Relaxed surfaces of C2B5N5 (Pmma)

Miller indices refer to the conventional cell with roughly a = 7.0 Å, b = 22.5 Å, c = 4.3 Å. A slab's termination, or an adsorbate's site, needn't be the most stable one. Unless it was free, the lattice is the bulk crystal's, which may come from another functional.

A (100) slab (60 B, 24 C and 60 N atoms), relaxed in r2SCAN:
144
Lattice="4.3189 0 0 0 22.4733 0 0 0 23.7362" pbc="T T F"
C 0.879 0 6.456
C 3.737 0 6.458
C 1.583 1.213 6.464
C 2.995 1.215 6.471
B 0.789 2.494 6.51
N 3.658 2.455 6.508
B 0.789 19.98 6.51
N 3.658 20.019 6.508
C 1.583 21.26 6.464
C 2.995 21.259 6.471
N 1.49 3.746 6.562
B 2.925 3.717 6.561
B 0.772 4.99 6.611
N 3.651 4.969 6.61
B 0.772 17.483 6.611
N 3.651 17.504 6.61
N 1.49 18.727 6.562
B 2.925 18.757 6.561
N 1.492 6.236 6.652
B 2.933 6.226 6.65
B 0.773 7.485 6.681
N 3.651 7.479 6.681
N 1.492 8.735 6.701
B 2.933 8.732 6.701
B 0.773 9.986 6.712
N 3.652 9.984 6.712
N 1.492 11.237 6.715
B 2.933 11.237 6.716
B 0.773 12.488 6.712
N 3.652 12.489 6.712
N 1.492 13.738 6.701
B 2.933 13.741 6.701
B 0.773 14.988 6.681
N 3.651 14.994 6.681
N 1.492 16.237 6.652
B 2.933 16.248 6.65
C 0.66 0 10.07
C 3.519 0 10.069
C 1.403 1.214 10.073
C 2.815 1.212 10.071
N 0.74 2.454 10.082
B 3.609 2.492 10.083
B 1.472 3.716 10.097
N 2.907 3.746 10.097
N 0.746 4.97 10.111
B 3.625 4.99 10.111
B 1.464 6.226 10.124
N 2.905 6.237 10.125
N 0.745 7.48 10.136
B 3.624 7.486 10.135
B 1.464 8.732 10.143
N 2.905 8.735 10.143
N 0.745 9.985 10.148
B 3.623 9.986 10.147
B 1.464 11.237 10.149
N 2.905 11.237 10.149
N 0.745 12.489 10.148
B 3.623 12.487 10.147
B 1.464 13.741 10.143
N 2.905 13.738 10.143
N 0.745 14.994 10.136
B 3.624 14.988 10.135
B 1.464 16.247 10.124
N 2.905 16.237 10.125
N 0.746 17.504 10.111
B 3.625 17.483 10.111
N 2.907 18.727 10.097
B 1.472 18.757 10.097
N 0.74 20.02 10.082
B 3.609 19.981 10.083
C 1.403 21.26 10.073
C 2.815 21.261 10.071
N 1.412 3.746 13.639
B 2.847 3.716 13.64
B 0.694 4.99 13.625
N 3.573 4.97 13.625
N 1.414 6.237 13.611
B 2.855 6.226 13.612
B 0.695 7.486 13.601
N 3.573 7.48 13.6
N 1.414 8.735 13.593
B 2.855 8.732 13.593
B 0.695 9.986 13.589
N 3.574 9.985 13.588
N 1.414 11.237 13.587
B 2.855 11.237 13.587
B 0.695 12.487 13.589
N 3.574 12.489 13.588
N 1.414 13.738 13.593
B 2.855 13.741 13.593
B 0.695 14.988 13.601
N 3.573 14.994 13.6
N 1.414 16.237 13.611
B 2.855 16.247 13.612
B 0.694 17.483 13.625
N 3.573 17.504 13.625
N 1.412 18.727 13.639
B 2.847 18.757 13.64
C 0.8 0 13.667
C 3.659 0 13.667
C 1.504 1.212 13.665
C 2.916 1.214 13.663
B 0.71 2.492 13.654
N 3.579 2.454 13.654
B 0.71 19.981 13.654
N 3.579 20.02 13.654
C 1.504 21.261 13.665
C 2.916 21.26 13.663
B 1.386 8.732 17.035
N 2.827 8.735 17.035
N 0.667 9.984 17.024
B 3.545 9.986 17.024
B 1.386 11.237 17.02
N 2.827 11.237 17.021
N 0.667 12.489 17.024
B 3.545 12.488 17.024
B 1.386 13.741 17.035
N 2.827 13.738 17.035
N 0.668 4.969 17.126
B 3.547 4.99 17.125
B 1.386 6.226 17.086
N 2.827 6.236 17.085
N 0.667 7.479 17.056
B 3.546 7.485 17.055
N 0.667 14.994 17.056
B 3.546 14.988 17.055
B 1.386 16.248 17.086
N 2.827 16.237 17.085
N 0.668 17.504 17.126
B 3.547 17.483 17.125
N 0.661 2.455 17.229
B 3.53 2.494 17.227
B 1.394 3.717 17.175
N 2.829 3.746 17.174
N 2.829 18.727 17.174
B 1.394 18.757 17.175
N 0.661 20.019 17.229
B 3.53 19.98 17.227
C 0.582 0 17.279
C 3.44 0 17.281
C 1.324 1.215 17.266
C 2.736 1.213 17.272
C 1.324 21.259 17.266
C 2.736 21.26 17.272
